Relaxed crystal structures

RbSrFe4As4 (P4/mmm), relaxed in r2SCAN:
{"group": "P4/mmm", "cell": {"a": 3.953, "c": 13.671}, "sites": [["Sr", "1a", 0, 0, 0], ["Rb", "1d", 0.5, 0.5, 0.5], ["Fe", "4i", 0, 0.5, 0.2341], ["As", "2h", 0.5, 0.5, 0.1282], ["As", "2g", 0, 0, 0.3364]]}

BaSrRh4As4 (P4/mmm), relaxed in r2SCAN:
{"group": "P4/mmm", "cell": {"a": 4.047, "c": 12.585}, "sites": [["Sr", "1a", 0, 0, 0], ["Ba", "1d", 0.5, 0.5, 0.5], ["Rh", "4i", 0, 0.5, 0.2407], ["As", "2h", 0.5, 0.5, 0.1317], ["As", "2g", 0, 0, 0.3503]]}

SrCaRh4As4 (P4/mmm), no spin, relaxed in r2SCAN:
{"group": "P4/mmm", "cell": {"a": 4.045, "c": 11.728}, "sites": [["Sr", "1a", 0, 0, 0], ["Ca", "1d", 0.5, 0.5, 0.5], ["Rh", "4i", 0, 0.5, 0.2597], ["As", "2h", 0.5, 0.5, 0.1421], ["As", "2g", 0, 0, 0.3773]]}

BaSrRh4Ge4 (P4/mmm), no spin, relaxed in r2SCAN:
{"group": "P4/mmm", "cell": {"a": 4.187, "c": 11.547}, "sites": [["Sr", "1a", 0, 0, 0], ["Ba", "1d", 0.5, 0.5, 0.5], ["Rh", "4i", 0, 0.5, 0.2365], ["Ge", "2h", 0.5, 0.5, 0.1282], ["Ge", "2g", 0, 0, 0.3448]]}

SrLaRu4As4 (P4/mmm), relaxed in r2SCAN:
{"group": "P4/mmm", "cell": {"a": 4.174, "c": 11.203}, "sites": [["Sr", "1a", 0, 0, 0], ["La", "1d", 0.5, 0.5, 0.5], ["Ru", "4i", 0, 0.5, 0.2566], ["As", "2h", 0.5, 0.5, 0.1453], ["As", "2g", 0, 0, 0.3634]]}

BaSrIr4Ge4 (P4/mmm), no spin, relaxed in r2SCAN:
{"group": "P4/mmm", "cell": {"a": 4.198, "c": 11.436}, "sites": [["Sr", "1a", 0, 0, 0], ["Ba", "1d", 0.5, 0.5, 0.5], ["Ir", "4i", 0, 0.5, 0.2362], ["Ge", "2h", 0.5, 0.5, 0.1256], ["Ge", "2g", 0, 0, 0.3479]]}

KSrIr4Ge4 (P4/mmm), no spin, relaxed in r2SCAN:
{"group": "P4/mmm", "cell": {"a": 4.189, "c": 11.277}, "sites": [["Sr", "1a", 0, 0, 0], ["K", "1d", 0.5, 0.5, 0.5], ["Ir", "4i", 0, 0.5, 0.2346], ["Ge", "2h", 0.5, 0.5, 0.1239], ["Ge", "2g", 0, 0, 0.3484]]}

KSrIr4Ge4 (P4/mmm), relaxed in r2SCAN:
{"group": "P4/mmm", "cell": {"a": 4.189, "c": 11.277}, "sites": [["Sr", "1a", 0, 0, 0], ["K", "1d", 0.5, 0.5, 0.5], ["Ir", "4i", 0, 0.5, 0.2346], ["Ge", "2h", 0.5, 0.5, 0.1239], ["Ge", "2g", 0, 0, 0.3484]]}

KSrIr4Si4 (P4/mmm), relaxed in r2SCAN:
{"group": "P4/mmm", "cell": {"a": 4.122, "c": 11.126}, "sites": [["Sr", "1a", 0, 0, 0], ["K", "1d", 0.5, 0.5, 0.5], ["Ir", "4i", 0, 0.5, 0.231], ["Si", "2h", 0.5, 0.5, 0.1237], ["Si", "2g", 0, 0, 0.3363]]}
